Relaxed point defects in InAlP2 (P-4m2)

Each is one defect in a periodic cell, named by the atoms that it adds and removes. Nearby atoms may have rearranged, and its site needn't be the most stable one. Unless it was free, the lattice is the bulk crystal's, which may come from another functional.

One interstitial Cl atom (Al12ClIn12P24, charge -1), relaxed in r2SCAN:
49
Lattice="-4.0166 -8.0331 -5.6935 4.0166 -8.0331 5.6935 -8.0331 4.0166 5.6935" pbc="T T T"
Al -2.036 -9.954 -2.877
Al -2.048 -6.122 -2.875
Al -6.081 -6.017 -2.859
P -2.049 -12.012 -1.596
P -6.015 -8.042 -1.562
P -2.031 -4.063 -1.593
P -5.975 -4.01 -1.587
P -2.034 -8.039 -1.339
In -0.067 -12.023 -0.034
In -7.994 -8.037 0.016
In -0.038 -4.061 -0.039
In -7.912 -4.003 -0.004
In -3.994 -4.021 0.005
In -4.062 -8.021 0.094
In 0.013 -8.026 0.076
P -0.149 -13.991 1.507
Cl -10.071 -4.025 1.492
P -0.136 -2.115 1.527
P -4.045 -10.056 1.578
P -0.014 -10.055 1.55
P -7.91 -6.089 1.58
P -4.012 -5.994 1.601
P -0.008 -6.008 1.57
P -4.031 -2.011 1.557
P -7.936 -1.926 1.586
Al 1.97 -10.083 2.842
Al -2.017 -10.034 2.835
Al 1.983 -5.995 2.844
Al -6.048 -10.064 2.856
Al -5.988 -6.046 2.909
Al -2.003 -6.013 2.867
Al -5.997 -1.967 2.888
Al -2.048 -2.045 2.86
P -6.028 -12.059 4.085
P -2.028 -8.031 4.132
P 1.911 -8.041 4.066
P -6.027 -8.06 4.178
P -6.044 -4.002 4.172
P -2.046 -4.025 4.185
P -6.004 0.031 4.175
In 3.872 -8.057 5.635
In -4.01 -8.019 5.714
In -0.03 -8.044 5.695
In -4.051 -4.014 5.734
In -0.004 -4.01 5.692
P -0.043 -6.033 7.231
P -4.056 -6.022 7.262
P -4.039 -2.002 7.263
Al -2.036 -6.014 8.528

One interstitial Cl atom (Al12ClIn12P24, charge +1), loosely relaxed in r2SCAN:
49
Lattice="-4.0166 -8.0331 -5.6935 4.0166 -8.0331 5.6935 -8.0331 4.0166 5.6935" pbc="T T T"
Al -2.002 -10.049 -2.77
Al -6.025 -6.001 -2.847
P -6.038 -8 -1.551
P -1.973 -8.011 -1.551
P -6.05 -3.994 -1.557
P -2.006 -12.049 -1.492
P -2.003 -4.016 -1.548
P -10.04 -4.79 -1.065
In -3.991 -7.936 -0.054
In -4.051 -12.011 -0.002
In 0.009 -12.041 0.027
In -8.047 -7.983 -0.023
In 0 -8.038 0.046
In -4.014 -3.955 -0.014
In -0.038 -4.051 0.056
In -7.852 -4.165 0.193
In -0.173 -0.176 0.224
P -3.994 -9.95 1.49
P -3.999 -5.955 1.539
P -8.027 -2.015 1.544
P 0.008 -14.08 1.558
P -0.009 -10.047 1.591
P 0.019 -6.043 1.604
P -4.03 -1.958 1.557
P -7.977 -6.12 1.708
P -0.055 -2.14 1.729
Al -6.019 -9.429 2.522
Al -10.027 -2.004 2.848
Al -2.028 -10 2.864
Al 2.008 -10.047 2.869
Al -2.008 -6.001 2.854
Al 2.032 -5.993 2.891
Al -5.955 -5.824 2.883
Al -2.078 -2.02 2.925
Al -6.033 -1.949 2.854
P -2.003 -8.006 4.14
P 2.055 -8.033 4.147
P -6.001 -7.739 4.184
P -2.049 -4.023 4.18
P -6.023 -3.884 4.201
P -6.066 0.033 4.185
Cl -6.026 -10.644 4.389
In -3.989 -8.034 5.692
In 0.017 -8.003 5.669
In -4.014 -4.005 5.729
P -4.043 -6.024 7.238
P 0.01 -5.995 7.222
P -4.035 -1.952 7.217
Al -2.016 -6.135 8.413

One interstitial Cl atom (Al12ClIn12P24, atomic moments summing to 0.5 μB), loosely relaxed in r2SCAN:
49
Lattice="-4.0166 -8.0331 -5.6935 4.0166 -8.0331 5.6935 -8.0331 4.0166 5.6935" pbc="T T T"
Al -6.026 -5.985 -2.862
Al -1.995 -10.037 -2.79
P -6.058 -7.976 -1.555
P -1.976 -7.991 -1.559
P -6.071 -3.98 -1.565
P -1.996 -3.999 -1.555
P -2.004 -12.033 -1.487
P -10.037 -5.26 -0.81
In -4.001 -7.918 -0.066
In -4.05 -11.986 0.018
In 0.001 -8.017 0.038
In -8.101 -7.923 -0.046
In -4.018 -3.951 -0.041
In -0.007 -4.016 0.043
In -7.96 -4.135 0.111
In -0.08 -0.142 0.178
P 0.013 -14.057 1.549
P -3.999 -9.91 1.488
P -3.987 -5.938 1.531
P -8.04 -2.024 1.517
P -4.027 -1.969 1.539
P -0.006 -10.027 1.587
P 0.02 -6.022 1.604
P -7.948 -6.082 1.716
P -0.08 -2.113 1.744
Al -6.024 -9.4 2.579
Al -6.042 -2.054 2.806
Al -10.023 -1.985 2.836
Al -2.031 -9.985 2.855
Al 2.013 -10.022 2.87
Al -2.003 -5.985 2.859
Al -5.937 -5.823 2.891
Al -2.091 -2.013 2.939
P -1.992 -7.992 4.146
P -6.079 -0.132 4.113
P 2.072 -8.01 4.157
P -5.968 -7.694 4.196
P -2.056 -4.014 4.2
P -6.004 -3.915 4.214
Cl -6.083 -10.73 4.258
In -7.993 -8.009 5.701
In -3.982 -8.016 5.709
In 0.031 -7.982 5.681
In -4.008 -3.971 5.773
P -0.01 -5.978 7.242
P -4.037 -1.884 7.206
P -4.026 -6.004 7.265
Al -2.021 -6.201 8.49
Al -5.99 -1.961 8.579

One interstitial Mg atom (Al12In12MgP24, charge +2), relaxed in r2SCAN:
49
Lattice="-4.0166 -8.0331 -5.6935 4.0166 -8.0331 5.6935 -8.0331 4.0166 5.6935" pbc="T T T"
Mg -4.017 -8.034 -2.851
Al -6.109 -5.948 -2.851
P -2.017 -12.078 -1.549
P -6.064 -8.036 -1.531
P -1.967 -8.029 -1.526
P -6.029 -3.999 -1.536
P -2.021 -3.991 -1.547
In -8.032 -4.006 0.008
In -4.023 -4.02 0.002
In -4.017 -8.031 0.153
P -0.005 -14.022 1.523
P -8.001 -6.016 1.547
P -8.007 -1.996 1.538
P -4.038 -2.011 1.532
P -0.001 -2.047 1.522
P -4.013 -10.077 1.574
P -0.011 -10.059 1.56
P -4.012 -5.988 1.582
P -0.005 -6.005 1.561
Al -6.024 -10.042 2.846
Al -9.965 -6.097 2.845
Al -2.089 -2.09 2.845
Al -6.019 -2.017 2.847
Al -9.963 -1.933 2.838
Al -2.011 -10.039 2.863
Al -6.015 -6.025 2.867
Al -2.006 -6.032 2.863
P -5.985 -12.056 4.114
P -6 -8.04 4.131
P -2.004 -8.035 4.133
P 1.964 -8.04 4.103
P -6.025 -4.015 4.142
P -6.002 0.004 4.118
P -2.015 -4.04 4.156
In -8.015 -7.959 5.622
In -8.019 -0.076 5.618
In -3.997 -8.022 5.688
In -0.011 -8.038 5.687
In -4.02 -4.03 5.698
In -0.008 -4.015 5.689
In -7.947 -4.015 5.767
In -4.089 -0.014 5.76
P -4.019 -6.03 7.243
P -0.023 -6.026 7.217
P -4.011 -2.028 7.251
Al -6.019 -6.029 8.516
Al -2.013 -6.023 8.518
Al -6.019 -2.014 8.526
In -4.022 -4.018 11.224

One interstitial Mg atom (Al12In12MgP24), relaxed in r2SCAN:
49
Lattice="-4.0166 -8.0331 -5.6935 4.0166 -8.0331 5.6935 -8.0331 4.0166 5.6935" pbc="T T T"
Al -5.932 -6.09 -2.878
Al -2.002 -10.181 -2.689
Al -1.992 -5.894 -2.705
P -5.675 -4.032 -1.714
P -2.012 -8.036 -1.591
P -2.037 -12.197 -1.5
P -6.003 -8.032 -1.503
P -1.931 -3.866 -1.52
In -7.674 -4.015 -0.257
In -0.002 -12.128 0.01
In -8.021 -8.028 0.043
In -3.985 -8.047 0.033
In -3.883 -3.992 0.07
Mg -10.036 -4.023 1.271
P 0.086 -14.173 1.517
P -0.024 -10.05 1.453
P -0.058 -5.989 1.49
P -4.018 -10.068 1.589
P -8.085 -5.959 1.559
P -4.02 -6.021 1.562
P -8.07 -2.074 1.556
P -4.005 -1.993 1.597
P 0.055 -1.931 1.586
Al -1.967 -10.016 2.807
Al 1.95 -10.011 2.775
Al -6.051 -6.011 2.844
Al 1.931 -6.038 2.777
Al -6.031 -10.063 2.897
Al -2.022 -6.028 2.862
Al -6.042 -2.021 2.858
Al -1.976 -1.988 2.882
P 1.67 -8.022 4.009
P -6.061 -8.027 4.129
P -6.013 -4.017 4.14
P -1.994 -4.016 4.145
P -2.084 -8.041 4.156
P -5.99 -0.013 4.15
P -6.015 -12.058 4.268
In 3.686 -8.098 5.418
In -4.087 -8.042 5.724
In -8.033 -3.99 5.653
In -4.006 -4.015 5.694
In -0.024 -4.047 5.74
In -7.958 0.083 5.716
In -0.147 -8.017 5.771
P -4.013 -6.01 7.273
P 0.013 -6.02 7.321
P -4.026 -2.024 7.279
Al -2.009 -6.015 8.604

One interstitial Mg atom (Al12In12MgP24, charge +1, atomic moments summing to 0.3 μB), relaxed in r2SCAN:
49
Lattice="-4.0166 -8.0331 -5.6935 4.0166 -8.0331 5.6935 -8.0331 4.0166 5.6935" pbc="T T T"
Al -5.967 -6.087 -2.875
Al -2.005 -10.18 -2.692
Al -1.985 -5.895 -2.703
P -5.778 -4.027 -1.685
P -2.01 -8.035 -1.573
P -2.028 -12.175 -1.494
P -6.013 -8.034 -1.521
P -1.953 -3.893 -1.512
In -7.72 -4.027 -0.196
In -8.029 -8.039 0.022
In -4.01 -8.045 0.025
In -3.927 -3.999 0.058
Mg -10.036 -4.022 1.312
P 0.075 -14.14 1.532
P -0.015 -10.047 1.481
P -0.046 -6.005 1.513
P -8.062 -2.061 1.543
P -4.022 -10.059 1.576
P -8.079 -5.98 1.556
P -4.026 -6.024 1.554
P -4.009 -1.994 1.58
P 0.045 -1.946 1.57
Al -1.984 -10.009 2.806
Al -6.04 -6.01 2.848
Al 1.958 -6.031 2.784
Al -6.031 -10.047 2.881
Al -2.026 -6.023 2.857
Al -6.03 -2.024 2.855
Al -1.993 -1.994 2.874
P 1.768 -8.031 4.031
P -6.049 -8.024 4.129
P -2.062 -8.037 4.144
P -6.013 -4.016 4.138
P -1.997 -4.015 4.139
P -6.005 -0.017 4.145
P -6.016 -12.056 4.241
In 3.73 -8.065 5.479
In -8.019 -8.081 5.7
In -4.063 -8.03 5.706
In -0.115 -8.023 5.745
In -8.017 -3.998 5.665
In -4.005 -4.013 5.689
In -0.032 -4.038 5.733
In -7.969 0.045 5.717
P -4.005 -6.014 7.261
P 0.008 -6.025 7.294
P -4.021 -2.019 7.267
Al -6.057 -6.011 8.47
Al -2.004 -6.03 8.586

One interstitial O atom (Al12In12OP24, charge -2), loosely relaxed in r2SCAN:
49
Lattice="-4.0166 -8.0331 -5.6935 4.0166 -8.0331 5.6935 -8.0331 4.0166 5.6935" pbc="T T T"
Al -6.056 -6.048 -2.851
Al -2.028 -10.038 -2.831
Al -2.025 -6.023 -2.822
P -2.041 -12.062 -1.557
P -6.102 -8.036 -1.566
P -2.023 -8.022 -1.538
P -5.993 -4.123 -1.528
P -2.034 -4.014 -1.523
In -4.069 -7.992 -0.064
In -8.066 -3.925 -0.079
In -4.035 -4.04 0.033
In -0.009 -4.019 0.005
In -0.04 -0.019 0.009
In -0.088 -11.966 0.097
In -8.036 -8.064 0.121
In -0.047 -8.095 0.093
P -4.064 -10.037 1.331
P -0.023 -14.07 1.557
P -8.071 -5.967 1.558
P -4.061 -6.042 1.579
P -0.003 -6.009 1.569
P -8.057 -2.005 1.627
P -4.077 -2.01 1.566
P -0.047 -2.014 1.584
P -0.197 -10.032 1.722
Al 1.916 -10.045 2.842
Al -2.03 -5.99 2.847
Al -6.094 -5.984 2.885
Al -6.074 -2.022 2.914
Al -2.067 -2.012 2.861
Al -5.598 -10.038 3.161
Al -2.527 -10.026 3.152
P -2.105 -4.009 4.138
P -6.112 -12.18 4.161
O -4.061 -10.036 4.153
P 1.97 -8.038 4.155
P -6.163 -7.919 4.2
P -2 -7.903 4.178
P -6.054 -4.01 4.22
P -6.01 -0.022 4.191
In -4.073 -8.113 5.619
In -0.061 -4.052 5.619
In -0.027 -8.015 5.714
In -4.044 -4 5.813
P -4.091 -6.084 7.266
P -0.049 -6.006 7.255
P -3.905 -2.017 7.382
Al -2.083 -6.082 8.547
Al -5.982 -2.013 8.531

One interstitial O atom (Al12In12OP24), loosely relaxed in r2SCAN:
49
Lattice="-4.0166 -8.0331 -5.6935 4.0166 -8.0331 5.6935 -8.0331 4.0166 5.6935" pbc="T T T"
Al -1.999 -10.057 -2.823
Al -6.014 -6.058 -2.841
Al -1.999 -6.037 -2.819
P -6.022 -8.066 -1.551
P -1.967 -12.073 -1.542
P -2.005 -8.049 -1.526
P -6.023 -4.05 -1.537
P -1.996 -4.031 -1.527
In -8.01 -8.06 0.017
In -4.027 -8.086 0.012
In -4.013 -4.065 0.012
In -12.021 -4.005 0.012
In -8.02 -4.029 0.02
In 0.009 -4.018 0.034
In -0.017 -8.015 0.054
In -0.094 -11.924 0.173
P -3.998 -10.129 1.513
P 0.017 -14.044 1.568
P -4.029 -6.073 1.565
P -8.031 -6.048 1.565
P 0 -6.013 1.602
P -4.021 -2.06 1.569
P -8.034 -2.021 1.573
P 0.008 -2.004 1.574
P -0.05 -9.946 1.702
Al -6.023 -10.384 2.722
Al -2.072 -10.045 2.925
Al 2.009 -10.032 2.919
Al -2.025 -6.057 2.872
Al -6.036 -5.965 2.85
Al -6.027 -2.053 2.869
Al -2.007 -2.041 2.854
O -6.032 -9.192 3.953
P -2.013 -4.049 4.146
P -5.993 -12.239 4.183
P -2.065 -8.038 4.205
P 2.01 -8.029 4.193
P -6.043 -4.023 4.188
P -6.015 -0.085 4.178
P -6.039 -7.672 4.492
In -0.013 -8.083 5.711
In -4.015 -4.053 5.692
In 0.023 -4.099 5.663
In -3.963 -7.936 5.875
P -4.027 -2.059 7.218
P 0.008 -6.078 7.256
P -3.987 -5.954 7.377
Al -1.965 -6.139 8.594
Al -5.998 -2.035 8.56

One interstitial O atom (Al12In12OP24, charge +2), loosely relaxed in r2SCAN:
49
Lattice="-4.0166 -8.0331 -5.6935 4.0166 -8.0331 5.6935 -8.0331 4.0166 5.6935" pbc="T T T"
O -3.1 -6.032 -3.713
Al -6.275 -6.016 -2.78
P -2.136 -12.046 -1.662
P -1.975 -8.061 -1.479
P -6.023 -8.017 -1.538
P -6.048 -4.021 -1.532
P -1.984 -3.988 -1.477
In -8.01 -8.024 0.034
In -4.019 -8.015 0.016
In -4.03 -4.025 0.019
In -8.029 -3.999 0.053
P -0.483 -14.082 1.28
P -4.04 -10.043 1.536
P -0.046 -6.028 1.528
P -0.047 -10.163 1.562
P -8.009 -6.015 1.588
P -4.022 -6.022 1.559
P -7.9 -2 1.607
P -3.984 -2.004 1.551
P 0.005 -1.896 1.562
Al 1.981 -10.116 2.811
Al -6.032 -10.041 2.824
Al -10.023 -5.96 2.819
Al -2.071 -10.066 2.858
Al -5.997 -6.013 2.86
Al -2.036 -6.024 2.857
Al -5.934 -2.003 2.89
Al -2.015 -1.976 2.856
Al -9.755 -2.004 3.051
P 1.875 -8.061 4.03
P -5.994 -12.039 4.142
P -6.003 -8.048 4.148
P -2.047 -8.045 4.121
P -2.026 -3.999 4.114
P -6.002 -4.026 4.175
P -5.992 0.021 4.179
In -8.123 -7.916 5.432
In -0.063 -8.059 5.685
In -4.01 -8.044 5.726
In -7.996 -4.07 5.715
In -3.997 -4.018 5.7
In -0.058 -3.999 5.685
In -7.998 0.041 5.709
P -0.117 -6.025 7.196
P -4.046 -6.025 7.261
P -4.024 -2.01 7.258
Al -2.051 -6.035 8.543
Al -6.064 -2.023 8.469
In -4.104 -4.13 11.115

One interstitial O atom (Al12In12OP24, charge +1, atomic moments summing to 0.6 μB), loosely relaxed in r2SCAN:
49
Lattice="-4.0166 -8.0331 -5.6935 4.0166 -8.0331 5.6935 -8.0331 4.0166 5.6935" pbc="T T T"
In -4.005 -8.038 -5.667
Al -6.033 -6.068 -2.831
Al -2.006 -6.039 -2.789
P -6.03 -8.073 -1.553
P -1.93 -12.066 -1.55
P -2.004 -8.051 -1.512
P -6.031 -4.06 -1.541
P -1.996 -4.03 -1.519
In -4.036 -8.088 0.005
In -4.018 -4.056 0.006
In -8.032 -4.042 0.004
In 0.007 -4.02 0.043
In -0.011 -8.007 0.052
In -0.118 -11.968 0.237
P -3.996 -10.128 1.507
P -4.011 -6.069 1.549
P 0.014 -14.073 1.591
P -8.023 -6.05 1.562
P 0.006 -6.017 1.608
P -8.046 -2.058 1.591
P -4.024 -2.06 1.568
P 0.019 -2.011 1.585
P -0.039 -9.949 1.692
Al -6.018 -10.37 2.708
Al -6.012 -5.903 2.799
Al -2.079 -10.07 2.913
Al 2 -10.035 2.936
Al -10.016 -6.023 2.872
Al -2.02 -6.05 2.865
Al -6.016 -2.039 2.877
Al -2.002 -2.041 2.851
O -6.022 -9.124 3.912
P -1.993 -4.051 4.142
P -6.021 -12.215 4.171
P -2.088 -8.05 4.183
P 1.997 -8.031 4.201
P -6.037 -4.006 4.189
P -6.021 -0.073 4.182
P -6.048 -7.626 4.462
In -0.026 -8.084 5.721
In 0.042 -4.101 5.663
In -3.997 -4.049 5.68
In -3.993 -0.035 5.709
In -3.915 -7.994 5.929
P -4.027 -2.063 7.223
P -0.005 -6.076 7.253
P -4.017 -5.964 7.354
Al -1.976 -6.135 8.59
Al -5.997 -2.043 8.562

One interstitial N atom (Al12In12NP24, charge -3), loosely relaxed in r2SCAN:
49
Lattice="-4.0166 -8.0331 -5.6935 4.0166 -8.0331 5.6935 -8.0331 4.0166 5.6935" pbc="T T T"
Al -6.101 -5.955 -2.824
P -2.005 -11.904 -1.693
P -2.058 -4.176 -1.683
P -6.001 -8.035 -1.579
P -6.151 -3.999 -1.465
P -2.001 -8.037 -1.337
In -3.932 -12.036 -0.058
In -0.082 -12.009 -0.062
In -0.102 -4.092 -0.092
In -4.016 -4.028 -0.076
In -7.985 -8.02 0.002
In -4.029 -8.01 0.069
In 0.015 -8.047 0.102
In -11.867 -4.034 0.158
In -8.256 -3.998 0.193
P -0.193 -13.941 1.522
N -10.078 -4.015 1.471
P -0.144 -2.171 1.508
P -4.012 -2.027 1.541
P 0.009 -10.067 1.594
P -4.016 -10.049 1.554
P -7.862 -6.112 1.586
P -3.983 -5.985 1.593
P 0.046 -6.018 1.582
P -7.901 -1.894 1.602
Al -10.061 -5.558 2.51
Al -10.086 -2.476 2.517
Al -6.02 -10.062 2.819
Al -2.029 -2.047 2.84
Al -2.014 -10.076 2.873
Al 2.004 -10.1 2.905
Al -5.954 -6.051 2.905
Al -1.964 -6.014 2.851
Al 2.033 -5.989 2.906
Al -5.972 -1.97 2.88
P -6.026 -12.061 3.995
P -1.96 -8.031 4.128
P -5.988 -8.073 4.178
P 2.103 -8.047 4.152
P -6.027 -4.009 4.18
P -2.023 -4.025 4.187
P -6 0.037 4.169
In -3.957 -8.038 5.697
In 0.089 -8.049 5.671
In -4.025 -4.02 5.741
P -4.051 -6.039 7.243
P -0.03 -6.027 7.201
P -4.018 -1.992 7.242
Al -2.025 -6.022 8.487

One interstitial N atom (Al12In12NP24, charge -1), loosely relaxed in r2SCAN:
49
Lattice="-4.0166 -8.0331 -5.6935 4.0166 -8.0331 5.6935 -8.0331 4.0166 5.6935" pbc="T T T"
N -3.886 -6.02 -3.085
Al -5.747 -6.019 -2.76
Al -2.138 -6.01 -2.628
P -2.066 -12.02 -1.675
P -6.017 -8.052 -1.52
P -1.944 -8.085 -1.48
P -6.029 -3.988 -1.504
P -1.958 -3.943 -1.467
In -3.962 -12.116 0.037
In -3.993 -8.061 -0.002
In -8.063 -3.985 0.003
In -4.003 -3.961 0.007
In 0.025 -3.974 0.063
P -0.449 -14.05 0.988
P -3.99 -10.062 1.546
P 0.003 -10.128 1.52
P -8.041 -6.012 1.529
P -3.985 -6.012 1.515
P -0.003 -6.034 1.54
P -0.019 -1.924 1.538
P -8.184 -2.001 1.599
P -4.053 -1.984 1.589
Al -6.012 -10.052 2.801
Al -10.06 -5.976 2.81
Al -5.996 -6 2.782
Al -6.106 -1.996 2.843
Al -1.99 -10.066 2.852
Al -2.004 -6.034 2.852
Al -2.02 -1.994 2.864
P 1.941 -8.08 4.027
P -5.965 -8.008 4.038
P -5.992 -12.077 4.056
P -1.987 -8.049 4.146
P -6.021 -4.017 4.12
P -1.966 -4.024 4.141
P -6.051 0.005 4.143
In -8.032 -7.949 5.463
In -4.021 -8.063 5.683
In 0.041 -7.996 5.726
In -7.985 -4.063 5.735
In -3.995 -4.021 5.658
In -4.021 0.008 5.671
P -4.02 -6.034 7.208
P -4.019 -2.011 7.217
P 0.063 -6.045 7.33
Al -6.034 -6.072 8.49
Al -1.993 -6.052 8.478
Al -6.032 -2.02 8.501
In -4.034 -4.103 11.174

One interstitial N atom (Al12In12NP24, charge +1), loosely relaxed in r2SCAN:
49
Lattice="-4.0166 -8.0331 -5.6935 4.0166 -8.0331 5.6935 -8.0331 4.0166 5.6935" pbc="T T T"
N -4.017 -6.032 -3.268
Al -2.214 -6.081 -2.636
Al -5.813 -5.953 -2.625
P -2.131 -12.005 -1.71
P -2.014 -8.109 -1.479
P -5.999 -8.028 -1.488
P -2.026 -4.003 -1.501
P -6.013 -3.936 -1.438
In -3.997 -12.058 0.025
In 0.012 -8.032 0.029
In -8.061 -3.989 0.04
In 0.005 -4.016 0.009
In -4.008 -8.064 0.07
In -3.998 -3.968 0.088
P -0.036 -14.039 0.796
P -8.063 -6.024 1.534
P -0.058 -1.953 1.503
P -3.978 -10.062 1.59
P 0.007 -10.062 1.563
P -4.004 -6.024 1.578
P -0.026 -6.021 1.551
P -8.247 -2.016 1.619
P -4.074 -1.975 1.621
Al -6.025 -10.061 2.797
Al -10.095 -5.974 2.768
Al -6.042 -6.015 2.815
Al -1.987 -10.023 2.901
Al -2.012 -6.015 2.889
Al -6.141 -2.022 2.856
Al -2.038 -1.966 2.868
P -5.899 -12.116 3.991
P 1.974 -8.064 4.034
P -6.013 -8.049 4.093
P -6.049 -4.034 4.139
P -6.036 -0.006 4.126
P -1.992 -8.022 4.192
P -1.99 -3.993 4.151
In -8.158 -7.743 5.425
In -4.041 -8.074 5.716
In 0.058 -8.047 5.716
In -4.017 -4.028 5.665
In -4.036 0.002 5.683
P -3.943 -6.043 7.217
P -4.017 -2.017 7.215
P 0.261 -6.035 7.255
Al -1.86 -6.094 8.446
Al -5.971 -6.091 8.484
Al -6.028 -2.012 8.478
In -3.928 -4.259 11.077

One interstitial N atom (Al12In12NP24, charge +3), loosely relaxed in r2SCAN:
49
Lattice="-4.0166 -8.0331 -5.6935 4.0166 -8.0331 5.6935 -8.0331 4.0166 5.6935" pbc="T T T"
In -4.001 -8.016 -5.524
Al -2.015 -10.031 -2.755
Al -6.008 -6.015 -2.77
Al -2.016 -5.991 -2.746
P -1.989 -12.024 -1.463
P -6.022 -8.024 -1.514
P -1.975 -8.019 -1.492
P -6.113 -3.999 -1.5
P -2.042 -3.995 -1.467
In -4.034 -12.018 0.001
In -8.016 -7.977 0.004
In -3.994 -7.944 -0.001
In -0.029 -12.005 0.114
In 0 -8.008 0.094
In -8.041 -3.998 0.144
In -4.073 -3.996 0.053
In -0.068 -4.019 0.096
P 0.021 -14.012 1.634
P -3.984 -10.015 1.606
P 0.011 -10.005 1.645
P -8.065 -6.033 1.617
P -4.022 -6 1.609
P 0.018 -6.01 1.635
P -8.069 -1.96 1.615
P -4.025 -1.985 1.601
P 0.025 -2.016 1.622
Al -6.004 -9.445 2.599
Al -1.98 -10.007 2.942
Al -2 -5.999 2.884
Al 2.003 -5.977 2.94
Al -6.023 -5.936 2.891
Al -6.03 -2.065 2.887
Al -2.011 -1.982 2.875
Al 1.996 -10.037 2.955
P -6.01 -12.035 3.126
P -1.971 -7.99 4.194
P 2.123 -7.998 4.194
P -6.044 -4 4.219
P -2 -3.987 4.161
P -6.039 -7.874 4.265
P -6.067 -0.128 4.257
N -6.048 -12.051 4.676
In 0.071 -8.072 5.69
In -3.969 -8.039 5.708
In -3.993 -3.985 5.673
P -4.016 -5.967 7.323
P 0.015 -6.001 7.294
P -4.011 -1.999 7.312
Al -1.994 -6.592 8.293

One interstitial N atom (Al12In12NP24, charge -2, atomic moments summing to 0.6 μB), loosely relaxed in r2SCAN:
49
Lattice="-4.0166 -8.0331 -5.6935 4.0166 -8.0331 5.6935 -8.0331 4.0166 5.6935" pbc="T T T"
Al -6.095 -5.988 -2.83
P -1.997 -11.908 -1.675
P -2.035 -4.163 -1.662
P -6.014 -8.033 -1.56
P -6.116 -4.013 -1.495
P -2 -8.031 -1.306
In -3.936 -12.035 -0.056
In -0.066 -12.014 -0.054
In -0.079 -4.061 -0.07
In -4.004 -4.037 -0.065
In -8.016 -8.024 -0.001
In -4.045 -8.014 0.082
In 0.031 -8.034 0.12
In -11.907 -4.018 0.083
In -8.209 -4.014 0.102
P -0.158 -13.975 1.528
N -10.07 -4.005 1.489
P -0.111 -2.1 1.522
P -4.01 -2.031 1.54
P -4.014 -10.055 1.557
P 0.013 -10.07 1.598
P -7.894 -6.081 1.571
P -3.991 -5.988 1.597
P 0.04 -5.996 1.594
P -7.93 -1.952 1.581
Al -10.038 -5.574 2.573
Al -10.081 -2.444 2.581
Al -6.021 -10.054 2.809
Al -2.012 -10.069 2.868
Al 2.01 -10.102 2.9
Al -5.967 -6.033 2.899
Al -1.973 -6.014 2.861
Al 2.033 -5.979 2.904
Al -5.978 -2 2.87
Al -2.03 -2.028 2.851
P -6.028 -12.066 3.994
P -1.978 -8.036 4.135
P 2.08 -8.044 4.143
P -6.014 0.019 4.146
P -6.005 -8.066 4.157
P -6.029 -4.011 4.183
P -2.015 -4.017 4.178
In -3.986 -8.052 5.687
In 0.069 -8.053 5.673
In -4.019 -4.022 5.733
P -4.046 -6.052 7.235
P -0.02 -6.029 7.199
P -4.023 -1.994 7.241
Al -2.02 -6.038 8.474

One interstitial N atom (Al12In12NP24, atomic moments summing to 0.5 μB), loosely relaxed in r2SCAN:
49
Lattice="-4.0166 -8.0331 -5.6935 4.0166 -8.0331 5.6935 -8.0331 4.0166 5.6935" pbc="T T T"
N -4.025 -6.032 -3.198
Al -2.052 -9.984 -2.898
Al -5.801 -6.022 -2.624
Al -2.245 -6.017 -2.638
P -2.079 -12.01 -1.685
P -6.03 -8.069 -1.458
P -2.007 -8.073 -1.489
P -6.038 -3.968 -1.45
P -2.009 -3.959 -1.489
In -3.962 -12.083 0.024
In 0.014 -8.045 0.022
In -8.09 -3.97 0.039
In 0.002 -3.997 0.027
In -4.004 -8.066 0.056
In -4.008 -3.947 0.053
P -0.032 -14.057 0.83
P 0.005 -10.092 1.524
P -8.06 -6.008 1.538
P -3.985 -6.002 1.539
P -0.011 -6.025 1.544
P -0.053 -1.952 1.531
P -3.979 -10.074 1.575
P -8.245 -1.992 1.627
P -4.075 -1.972 1.616
Al -6.016 -10.051 2.805
Al -6.01 -5.987 2.782
Al -1.981 -10.059 2.876
Al -2.003 -6.031 2.869
Al -6.141 -1.998 2.857
Al -2.039 -1.99 2.881
P -5.961 -12.096 4.03
P 1.944 -8.091 4.006
P -5.969 -7.999 4.028
P -6.037 -4.018 4.131
P -6.041 0.011 4.137
P -1.988 -8.046 4.168
P -1.973 -4.02 4.155
In -8.051 -7.818 5.413
In -4.039 -8.071 5.691
In 0.053 -8.039 5.707
In -4.006 -4.026 5.665
In -4.05 -0.003 5.71
P -3.951 -6.043 7.211
P -4.02 -2.024 7.231
P 0.232 -6.052 7.281
Al -5.996 -6.084 8.464
Al -1.878 -6.065 8.465
Al -6.031 -2.018 8.495
In -4.026 -4.232 11.104

One interstitial N atom (Al12In12NP24, charge +2, atomic moments summing to 0.5 μB), loosely relaxed in r2SCAN:
49
Lattice="-4.0166 -8.0331 -5.6935 4.0166 -8.0331 5.6935 -8.0331 4.0166 5.6935" pbc="T T T"
N -4.026 -6.027 -3.306
Al -2.196 -6.047 -2.651
Al -5.841 -5.987 -2.627
P -2.107 -12.009 -1.678
P -5.99 -8.05 -1.486
P -2.037 -8.084 -1.495
P -2.038 -3.985 -1.508
P -6.005 -3.959 -1.444
In -3.995 -12.059 0.038
In 0.001 -8.011 0.003
In -8.055 -3.994 0.043
In -4.009 -8.067 0.083
In -4.004 -3.969 0.096
P -0.036 -14.049 0.768
P -8.06 -6.026 1.539
P -0.059 -1.976 1.532
P -3.976 -10.067 1.596
P 0 -10.051 1.564
P -3.996 -6.028 1.582
P -0.029 -6.023 1.553
P -8.234 -2.012 1.617
P -4.073 -1.981 1.629
Al -6.025 -10.058 2.792
Al -10.08 -5.97 2.778
Al -6.037 -5.995 2.804
Al -1.999 -10.036 2.911
Al -2.012 -6.027 2.9
Al -6.137 -2.016 2.859
Al -2.051 -1.993 2.887
P -5.92 -12.097 4.02
P 1.948 -8.052 4.036
P -5.972 -8.042 4.08
P -6.047 -4.028 4.14
P -6.036 0.002 4.128
P -1.986 -8.033 4.194
P -1.981 -4.011 4.163
In -8.089 -7.651 5.373
In -4.019 -8.071 5.727
In 0.04 -8.045 5.74
In -4.015 -4.024 5.66
In -8.028 -0.018 5.69
In -4.039 0.005 5.682
P -3.947 -6.032 7.218
P -4.011 -2.016 7.215
P 0.24 -6.031 7.273
Al -5.973 -6.081 8.473
Al -1.879 -6.084 8.455
Al -6.019 -1.999 8.475
In -3.972 -4.374 11.041
